Crystal record: Cs2I3BrF2 (I4mm)

This crystal was derived from CsI2F (P4/mmm; itself a constructed crystal) by replacing 25% of the I by Br in an ordered pattern.

Method
HSE06: hybrid DFT (our DFT code), gave the structure
r2SCAN: meta-GGA DFT (our DFT code), relaxed for itself
PET-MAD-S 1.6: machine-learned potential, relaxed for itself

Computing times, on virtual CPUs of a shared AMD EPYC server
Method | k-points | One run
HSE06 (our DFT code) | 4×4×4 | 97 s on 2 CPUs
r2SCAN (our DFT code) | 4×4×4 | 56 s on 1 CPU
r2SCAN+rVV10 (our DFT code) | 4×4×4 | 45 s on 1 CPU
mTASK (VASP) | 4×4×4 | not given
HISS (our DFT code) | 3×3×3 | 69 s on 2 CPUs
PET-MAD-S 1.6 | n/a | under 1 s on 1 CPU
One run is the wall time to compute the 8-atom cell from scratch, at fixed geometry with those k-points, plus any analysis of its bands, orbitals and charges, which differs between methods. Semilocal runs correct the energies, forces and stresses of HISS (our DFT code) for a coarse k-mesh, and a single run's time leaves them out.

Spin-orbit coupling is left out of the properties listed below, though the crystal holds I. The formation energy's elemental references include the Br2 molecule and the I2 molecule.

Structure
data_Cs2I3BrF2
_symmetry_space_group_name_H-M 'I4mm'
_symmetry_Int_Tables_number 107
_cell_length_a 6.276
_cell_length_b 6.276
_cell_length_c 15.998
_cell_angle_alpha 90
_cell_angle_beta 90
_cell_angle_gamma 90
loop_
_atom_site_label
_atom_site_fract_x
_atom_site_fract_y
_atom_site_fract_z
F1 0 0 0.9844
F2 0 0 0.477
Br1 0 0 0.1739
I1 0 0 0.6691
I2 0 0 0.3346
I3 0 0 0.841
Cs1 0 0.5 0.01

Properties
Band gap (eV): HSE06 gives 2.63, r2SCAN gives 1.74
Formation energy (eV/atom): HSE06 gives −1.472, r2SCAN gives −1.607, PET-MAD-S 1.6 gives −1.623
Volume per atom (Å³): HSE06 gives 39.38, r2SCAN gives 37.97, PET-MAD-S 1.6 gives 37.68
Harmonic-mean electron mass (m_e): HSE06 gives 0.432, r2SCAN gives 0.431

In HSE06 the gap is indirect. mTASK in the program VASP disagrees on the harmonic-mean electron mass, giving 0.644 m_e. Local-orbital LDA in the program CP2K disagrees on the volume per atom, giving 34.21 Å³.

Stability
At 0 K, PBEsol in our DFT code finds almost no stiffness against one strain. Its HSE06 energy of mixing from CsI2F and CsBr2F in the P4/mmm structure is −29 meV/atom.